Relaxed structures from a DFT study of these cases:
- Nb in place of one Ti atom 1.0 Å below the Si-terminated C54-TiSi2(111) surface; axes a < b < c
- Nb in place of one Ti atom 1.8 Å below the Si-terminated C54-TiSi2(111) surface; axes a < b < c
- Nb in place of one Ti atom 4.7 Å below the Si-terminated C54-TiSi2(111) surface; axes a < b < c

They can include metastable forms, forms that only their symmetry keeps from distorting, and reference structures, such as a clean host or a free molecule. Many lattices were held, and may come from another functional. Learned potentials proposed many of the starting structures, and made any amorphous part.

A slab (1 Nb, 36 Si and 17 Ti atoms), relaxed in rev-vdW-DF2 with the first 15 atoms held:
54
Lattice="7.6399 0 0 -3.5942 8.9087 0 0 0 24.4" pbc="T T F"
Si 1.923 2.756 5.5
Si -1.822 5.725 5.5
Si 2.073 8.695 5.5
Si 4.988 2.775 6.434
Si 1.243 5.744 6.434
Si -2.502 8.714 6.434
Ti 3.425 0.784 6.756
Ti -0.319 3.754 6.756
Ti 3.576 6.724 6.756
Ti 6.49 0.804 7.689
Ti 2.746 3.773 7.689
Ti -0.999 6.743 7.689
Si 1.183 1.783 8.011
Si 5.079 4.752 8.011
Si 1.334 7.722 8.011
Si 4.259 1.828 8.928
Si 0.514 4.797 8.928
Si 4.408 7.768 8.929
Si -1.103 2.857 9.216
Si 2.791 5.826 9.213
Si -0.956 8.797 9.213
Si 1.947 2.859 10.141
Si -1.799 5.827 10.142
Si 2.094 8.799 10.138
Ti 0.391 0.867 10.507
Ti 4.285 3.832 10.507
Ti 0.54 6.802 10.507
Ti 3.437 0.909 11.415
Ti -0.31 3.884 11.421
Ti 3.585 6.841 11.418
Si 5.78 1.847 11.723
Si 2.035 4.812 11.725
Si -1.711 7.788 11.728
Si 1.244 1.924 12.7
Si 5.128 4.888 12.701
Si 1.387 7.855 12.701
Si 3.516 2.924 12.999
Si -0.238 5.906 12.993
Si 3.649 8.874 12.96
Si -1.039 2.947 13.762
Si 2.849 5.924 13.753
Si -0.904 8.899 13.764
Ti 5.023 0.968 14.353
Ti 1.279 3.959 14.363
Ti -2.471 6.907 14.357
Nb 0.482 1.01 15.117
Ti 4.384 3.986 15.141
Ti 0.627 6.968 15.137
Si 2.814 2.106 15.511
Si -0.946 5.07 15.492
Si 2.924 8.029 15.547
Si 6.492 2.731 16.131
Si 2.768 5.693 16.108
Si -0.983 8.647 16.131

A slab (1 Nb, 36 Si and 17 Ti atoms), relaxed in rev-vdW-DF2 with the first 15 atoms held:
54
Lattice="7.6399 0 0 -3.5942 8.9087 0 0 0 24.4" pbc="T T F"
Si 1.923 2.756 5.5
Si -1.822 5.725 5.5
Si 2.073 8.695 5.5
Si 4.988 2.775 6.434
Si 1.243 5.744 6.434
Si -2.502 8.714 6.434
Ti 3.425 0.784 6.756
Ti -0.319 3.754 6.756
Ti 3.576 6.724 6.756
Ti 6.49 0.804 7.689
Ti 2.746 3.773 7.689
Ti -0.999 6.743 7.689
Si 1.183 1.783 8.011
Si 5.079 4.752 8.011
Si 1.334 7.722 8.011
Si 4.258 1.827 8.927
Si 0.514 4.798 8.925
Si 4.409 7.768 8.928
Si -1.105 2.86 9.211
Si 2.789 5.828 9.212
Si -0.956 8.801 9.212
Si 1.944 2.857 10.142
Si -1.8 5.824 10.139
Si 2.094 8.799 10.145
Ti 0.389 0.864 10.504
Ti 4.284 3.831 10.507
Ti 0.537 6.801 10.501
Ti 3.435 0.913 11.425
Ti -0.31 3.881 11.417
Ti 3.585 6.848 11.418
Si 5.783 1.847 11.724
Si 2.033 4.819 11.716
Si -1.705 7.781 11.712
Si 1.232 1.916 12.705
Si 5.131 4.889 12.701
Si 1.4 7.828 12.692
Si 3.501 2.949 12.983
Si -0.238 5.904 12.993
Si 3.671 8.865 12.989
Si -1.042 2.982 13.756
Si 2.845 5.926 13.753
Si -0.938 8.902 13.75
Nb 5.014 0.973 14.329
Ti 1.281 3.948 14.357
Ti -2.467 6.909 14.36
Ti 0.479 1.028 15.138
Ti 4.377 3.997 15.13
Ti 0.636 6.961 15.132
Si 2.791 2.113 15.516
Si -0.949 5.07 15.499
Si 2.963 8.035 15.522
Si 6.507 2.729 16.126
Si 2.762 5.7 16.111
Si -0.97 8.679 16.112

A slab (1 Nb, 36 Si and 17 Ti atoms), relaxed in rev-vdW-DF2 with the first 15 atoms held:
54
Lattice="7.6399 0 0 -3.5942 8.9087 0 0 0 24.4" pbc="T T F"
Si 1.923 2.756 5.5
Si -1.822 5.725 5.5
Si 2.073 8.695 5.5
Si 4.988 2.775 6.434
Si 1.243 5.744 6.434
Si -2.502 8.714 6.434
Ti 3.425 0.784 6.756
Ti -0.319 3.754 6.756
Ti 3.576 6.724 6.756
Ti 6.49 0.804 7.689
Ti 2.746 3.773 7.689
Ti -0.999 6.743 7.689
Si 1.183 1.783 8.011
Si 5.079 4.752 8.011
Si 1.334 7.722 8.011
Si 4.267 1.836 8.916
Si 0.509 4.807 8.925
Si 4.408 7.763 8.931
Si -1.101 2.858 9.216
Si 2.789 5.828 9.214
Si -0.966 8.805 9.183
Si 1.936 2.873 10.14
Si -1.798 5.828 10.14
Si 2.107 8.793 10.135
Ti 0.394 0.86 10.511
Ti 4.284 3.833 10.511
Ti 0.541 6.804 10.515
Nb 3.438 0.911 11.427
Ti -0.308 3.882 11.425
Ti 3.578 6.849 11.424
Si 5.823 1.833 11.729
Si 2.035 4.813 11.726
Si -1.718 7.748 11.75
Si 1.224 1.919 12.72
Si 5.139 4.884 12.707
Si 1.396 7.846 12.717
Si 3.498 2.97 13.01
Si -0.23 5.904 13.002
Si 3.665 8.869 13.007
Si -1.059 2.961 13.766
Si 2.847 5.916 13.764
Si -0.911 8.882 13.786
Ti 5.023 0.968 14.361
Ti 1.276 3.942 14.361
Ti -2.468 6.906 14.359
Ti 0.64 6.973 15.148
Ti 0.488 1.029 15.155
Ti 4.386 4.001 15.152
Si 2.806 2.101 15.493
Si -0.94 5.081 15.511
Si 2.957 8.047 15.514
Si 6.518 2.738 16.123
Si 2.764 5.704 16.123
Si -0.977 8.671 16.14
